Relaxed crystal structures

Ti3O2N2 (Cmmm), relaxed in r2SCAN:
{"group": "Cmmm", "cell": {"a": 5.881, "b": 8.31, "c": 2.96}, "sites": [["Ti", "2a", 0, 0, 0], ["Ti", "4f", 0.25, 0.25, 0.5], ["O", "4h", 0.2292, 0, 0.5], ["N", "4i", 0, 0.2462, 0]]}

Ti4ON4 (I4/m), relaxed in r2SCAN:
{"group": "I4/m", "cell": {"a": 6.607, "c": 4.141}, "sites": [["Ti", "8h", 0.2004, 0.3897, 0], ["O", "2b", 0, 0, 0.5], ["N", "8h", 0.3104, 0.1023, 0]]}

Ti3O5 (Cmcm), relaxed in r2SCAN:
{"group": "Cmcm", "cell": {"a": 3.757, "b": 9.82, "c": 10.008}, "sites": [["Ti", "4c", 0, 0.1995, 0.25], ["Ti", "8f", 0, 0.1295, 0.5578], ["O", "4c", 0, 0.7716, 0.25], ["O", "8f", 0, 0.0525, 0.1226], ["O", "8f", 0, 0.3173, 0.0677]]}

Ti2O2N (C2/m), relaxed in r2SCAN:
{"group": "C2/m", "cell": {"a": 9.46, "b": 4.021, "c": 5.958, "beta": 110.72}, "sites": [["Ti", "4i", 0.022, 0, 0.7656], ["Ti", "4i", 0.6893, 0, 0.6078], ["O", "4i", 0.8498, 0, 0.9039], ["O", "4i", 0.5108, 0, 0.7288], ["N", "4i", 0.1598, 0, 0.5706]]}

Ti5O4N3 (C2/m), relaxed in r2SCAN:
{"group": "C2/m", "cell": {"a": 9.432, "b": 4.088, "c": 6.52, "beta": 96.38}, "sites": [["Ti", "2a", 0, 0, 0], ["Ti", "4i", 0.4131, 0, 0.3012], ["Ti", "4i", 0.6992, 0, 0.1576], ["O", "4i", 0.6214, 0, 0.4193], ["O", "4i", 0.9092, 0, 0.2733], ["N", "4i", 0.2148, 0, 0.1392], ["N", "2b", 0, 0.5, 0]]}

Ti7O8N3 (C2/m), relaxed in r2SCAN:
{"group": "C2/m", "cell": {"a": 9.576, "b": 4.027, "c": 10.239, "beta": 101.65}, "sites": [["Ti", "2a", 0, 0, 0], ["Ti", "4i", 0.4325, 0, 0.196], ["Ti", "4i", 0.7096, 0, 0.101], ["Ti", "4i", 0.6399, 0, 0.4529], ["O", "4i", 0.6429, 0, 0.2675], ["O", "4i", 0.9247, 0, 0.1764], ["O", "4i", 0.43, 0, 0.3793], ["O", "4i", 0.1652, 0, 0.4668], ["N", "4i", 0.225, 0, 0.0909], ["N", "2b", 0, 0.5, 0]]}

Ti7O8N3 (C2/m), relaxed in PBEsol:
{"group": "C2/m", "cell": {"a": 9.508, "b": 4.012, "c": 10.191, "beta": 101.75}, "sites": [["Ti", "2a", 0, 0, 0], ["Ti", "4i", 0.4342, 0, 0.1939], ["Ti", "4i", 0.71, 0, 0.1004], ["Ti", "4i", 0.6393, 0, 0.4535], ["O", "4i", 0.6447, 0, 0.2675], ["O", "4i", 0.926, 0, 0.1775], ["O", "4i", 0.4294, 0, 0.3784], ["O", "4i", 0.1639, 0, 0.4664], ["N", "4i", 0.2245, 0, 0.091], ["N", "2b", 0, 0.5, 0]]}

Ti7O9N2 (C2/m), relaxed in r2SCAN:
{"group": "C2/m", "cell": {"a": 9.626, "b": 4.03, "c": 10.256, "beta": 101.45}, "sites": [["Ti", "2a", 0, 0, 0], ["Ti", "4i", 0.4261, 0, 0.2031], ["Ti", "4i", 0.7224, 0, 0.1039], ["Ti", "4i", 0.6422, 0, 0.4488], ["O", "4i", 0.6385, 0, 0.2634], ["O", "4i", 0.9278, 0, 0.1797], ["O", "4i", 0.4292, 0, 0.3815], ["O", "4i", 0.1666, 0, 0.466], ["N", "4i", 0.2259, 0, 0.0894], ["O", "2b", 0, 0.5, 0]]}

Ti7O9N2 (C2/m), relaxed in r2SCAN:
{"group": "C2/m", "cell": {"a": 9.389, "b": 4.024, "c": 10.363, "beta": 102.28}, "sites": [["Ti", "2a", 0, 0, 0], ["Ti", "4i", 0.7168, 0, 0.1042], ["Ti", "4i", 0.9289, 0, 0.354], ["Ti", "4i", 0.6501, 0, 0.4468], ["O", "2b", 0, 0.5, 0], ["O", "4i", 0.2164, 0, 0.0777], ["O", "4i", 0.9327, 0, 0.1675], ["O", "4i", 0.7025, 0, 0.2769], ["O", "4i", 0.4282, 0, 0.3731], ["N", "4i", 0.135, 0, 0.46]]}

Ti10O13N3 (Cm), relaxed in r2SCAN:
{"group": "Cm", "cell": {"a": 9.5, "b": 4.016, "c": 14.946, "beta": 101.95}, "sites": [["Ti", "2a", 0, 0, 0], ["Ti", "2a", 0.6489, 0, 0.1327], ["Ti", "2a", 0.3494, 0, 0.8694], ["Ti", "2a", 0.3337, 0, 0.0671], ["Ti", "2a", 0.6635, 0, 0.9327], ["Ti", "2a", 0.5552, 0, 0.3074], ["Ti", "2a", 0.8805, 0, 0.3776], ["Ti", "2a", 0.7732, 0, 0.5496], ["Ti", "2a", 0.1076, 0, 0.6224], ["Ti", "2a", 0.4347, 0, 0.6956], ["O", "2a", 0.4687, 0, 0.1854], ["O", "2a", 0.5324, 0, 0.8121], ["O", "2a", 0.1507, 0, 0.1221], ["O", "2a", 0.8493, 0, 0.8784], ["O", "2a", 0.7345, 0, 0.2631], ["O", "2a", 0.0387, 0, 0.3221], ["O", "2a", 0.3982, 0, 0.3692], ["O", "2a", 0.698, 0, 0.4291], ["O", "2a", 0.961, 0, 0.5076], ["O", "2a", 0.2851, 0, 0.569], ["O", "2a", 0.6061, 0, 0.6218], ["O", "2a", 0.9264, 0, 0.6743], ["O", "2a", 0.2532, 0, 0.7381], ["N", "2a", 0.4994, 0, 0.0009], ["N", "2a", 0.8148, 0, 0.0621], ["N", "2a", 0.1821, 0, 0.9378]]}

Ti10O13N3 (Cmcm), relaxed in r2SCAN:
{"group": "Cmcm", "cell": {"a": 3.88, "b": 9.551, "c": 31.272}, "sites": [["Ti", "4a", 0, 0, 0], ["Ti", "8f", 0, 0.2711, 0.0321], ["Ti", "8f", 0, 0.9267, 0.088], ["Ti", "8f", 0, 0.2523, 0.1498], ["Ti", "8f", 0, -0.0301, 0.1931], ["Ti", "4c", 0, 0.3141, 0.25], ["O", "4b", 0, 0.5, 0], ["O", "8f", 0, 0.0929, 0.0573], ["O", "8f", 0, 0.3729, 0.0935], ["O", "8f", 0, 0.0673, 0.1356], ["O", "8f", 0, 0.8016, 0.1477], ["O", "8f", 0, 0.4297, 0.1915], ["O", "8f", 0, 0.1625, 0.2085], ["N", "8f", 0, 0.8102, 0.0305], ["N", "4c", 0, 0.8798, 0.25]]}
